Relaxed point defects in BeSiAs2 (P-4m2)

Each is one defect in a periodic cell, named by the atoms that it adds and removes. Nearby atoms may have rearranged, and its site needn't be the most stable one. Unless it was free, the lattice is the bulk crystal's, which may come from another functional.

One interstitial H atom (As24Be12HSi12, charge +1), loosely relaxed in r2SCAN+rVV10:
49
Lattice="-3.7569 -7.5138 -5.313 3.7569 -7.5138 5.313 -7.5138 3.7569 5.313" pbc="T T T"
Si -1.878 -9.384 -2.652
Si -5.727 -5.675 -2.551
As -1.916 -11.285 -1.237
As -5.651 -7.558 -1.16
As -1.867 -7.551 -1.168
As -5.634 -3.762 -1.184
As -1.879 -3.753 -1.184
Be -3.762 -11.278 0.026
Be -3.756 -7.519 0.034
Be -7.517 -3.761 0.034
Be -3.756 -3.764 0.037
Be 0.005 -3.722 0.025
As -3.757 -9.402 1.224
As -0.003 -9.367 1.242
As -7.515 -5.644 1.234
As -3.754 -5.644 1.233
As -0.012 -5.615 1.222
As -7.506 -1.885 1.241
As -3.756 -1.883 1.235
As -0.005 -1.817 1.233
H -0.018 -11.715 1.269
As -0.009 -13.275 1.396
Si 1.868 -5.65 2.647
Si -5.636 -9.41 2.653
Si -1.897 -9.405 2.68
Si -5.632 -5.63 2.664
Si -1.879 -5.648 2.674
Si -5.626 -1.887 2.681
Si -1.885 -1.887 2.678
Si -9.313 -1.908 2.756
As -5.616 -11.278 4.092
As -5.596 -7.531 4.083
As -1.875 -7.529 4.11
As 1.854 -7.521 4.085
As -5.626 -3.766 4.11
As -1.872 -3.772 4.103
As -5.639 -0.006 4.113
Be -7.513 -7.379 5.139
Be -3.746 -7.521 5.346
Be -0.001 -7.527 5.337
Be -3.749 -3.763 5.327
Be -7.495 -3.735 5.327
Be -3.776 -0.013 5.352
As -3.752 -5.64 6.539
As -0.007 -5.647 6.542
As -3.764 -1.892 6.541
Si -5.621 -5.653 7.979
Si -1.882 -5.652 7.984
Be -3.759 -3.746 10.539

One interstitial H atom (As24Be12HSi12, charge -1), loosely relaxed in r2SCAN+rVV10:
49
Lattice="-3.7569 -7.5138 -5.313 3.7569 -7.5138 5.313 -7.5138 3.7569 5.313" pbc="T T T"
Si -5.618 -5.654 -2.656
Si -1.871 -9.41 -2.625
Si -1.881 -5.663 -2.638
As -1.874 -11.262 -1.182
As -5.62 -7.527 -1.216
As -1.878 -7.534 -1.19
As -5.623 -3.775 -1.218
As -1.86 -3.782 -1.206
Be 0.012 -11.24 0.028
Be 0.006 -7.515 0.039
Be -7.494 -3.784 0.012
Be -3.743 -3.776 0.006
Be 0.016 -3.796 0.039
Be 0.018 -0.06 0.031
Be -3.76 -11.239 0.057
Be -3.759 -7.575 0.058
As 0.012 -13.164 1.21
As -7.512 -5.659 1.227
As -3.735 -5.655 1.217
As -7.519 -1.894 1.216
As -3.749 -1.895 1.224
As -3.886 -9.406 1.337
As -0.028 -9.391 1.258
As 0.06 -5.656 1.276
As -0.001 -1.914 1.254
Si -1.944 -9.406 2.654
Si 1.872 -9.416 2.674
Si -1.848 -5.66 2.657
Si -5.622 -5.644 2.652
Si -5.637 -1.9 2.656
Si -1.88 -1.909 2.686
Si -6.008 -9.409 2.863
H -7.392 -9.411 3.673
As -5.62 -11.369 4.127
As 1.906 -7.562 4.108
As -1.876 -7.535 4.103
As -5.626 -7.447 4.127
As -5.65 -3.777 4.08
As -1.87 -3.796 4.107
As -5.643 -0.019 4.075
Be -3.748 -7.514 5.325
Be 0.017 -7.532 5.308
Be -3.766 -3.793 5.275
Be -3.76 0.011 5.27
As -3.775 -1.889 6.391
As 0.013 -5.653 6.52
As -3.763 -5.641 6.539
Si -1.871 -5.659 7.962
Si -5.487 -1.888 8.022
